Relaxed structures: LaPd2Al4Si

One point defect at a time was put into LaPd2Al4Si: Si vacancy; Pd vacancy (8-fold site). The perfect cell has 32 atoms. Its lattice was held, and the atoms relaxed.

A neutral Si vacancy in LaPd2Al4Si (P4/nmm), 32-atom cell, relaxed in r2SCAN:
{"group": "I4mm", "cell": {"a": 8.457, "c": 16.562}, "sites": [["Al", "8d", 0, 0.2452, 0.9131], ["Al", "8d", 0, 0.2517, 0.4146], ["Al", "8d", 0, 0.2561, 0.5854], ["Al", "8d", 0, 0.2563, 0.0854], ["La", "8c", 0.2498, 0.2498, 0.7506], ["Pd", "2a", 0, 0, 0.331], ["Pd", "2a", 0, 0, 0.822], ["Pd", "4b", 0, 0.5, 0.1767], ["Pd", "8c", 0.2495, 0.2495, 0.9997], ["Si", "2a", 0, 0, 0.6764], ["Si", "4b", 0, 0.5, 0.3221]]}

A neutral Si vacancy in LaPd2Al4Si (P4/nmm), 32-atom cell, relaxed in PBEsol:
{"group": "I4mm", "cell": {"a": 8.41, "c": 16.46}, "sites": [["Al", "8d", 0, 0.246, 0.9127], ["Al", "8d", 0, 0.2495, 0.4134], ["Al", "8d", 0, 0.2526, 0.0873], ["Al", "8d", 0, 0.2562, 0.5862], ["La", "8c", 0.2493, 0.2493, 0.7508], ["Pd", "2a", 0, 0, 0.3261], ["Pd", "2a", 0, 0, 0.8221], ["Pd", "4b", 0, 0.5, 0.1768], ["Pd", "8c", 0.2495, 0.2495, 0.9999], ["Si", "2a", 0, 0, 0.6774], ["Si", "4b", 0, 0.5, 0.3212]]}

A neutral Pd vacancy (8-fold site) in LaPd2Al4Si (P4/nmm), 32-atom cell, relaxed in r2SCAN:
{"group": "I-42m", "cell": {"a": 8.457, "c": 16.562}, "sites": [["Al", "16j", 0.0055, 0.2437, 0.0841], ["Al", "16j", 0.0064, 0.2502, 0.5861], ["La", "4d", 0, 0.5, 0.25], ["La", "4e", 0, 0, 0.2522], ["Pd", "2b", 0, 0, 0.5], ["Pd", "4c", 0, 0.5, 0], ["Pd", "8i", 0.2477, 0.2477, 0.1767], ["Si", "8i", 0.2489, 0.2489, 0.8244]]}

A neutral Pd vacancy (8-fold site) in LaPd2Al4Si (P4/nmm), 32-atom cell, relaxed in PBEsol:
{"group": "I-42m", "cell": {"a": 8.41, "c": 16.46}, "sites": [["Al", "16j", 0.0044, 0.243, 0.0845], ["Al", "16j", 0.006, 0.2504, 0.5869], ["La", "4d", 0, 0.5, 0.25], ["La", "4e", 0, 0, 0.2524], ["Pd", "2b", 0, 0, 0.5], ["Pd", "4c", 0, 0.5, 0], ["Pd", "8i", 0.2472, 0.2472, 0.1767], ["Si", "8i", 0.2491, 0.2491, 0.8229]]}
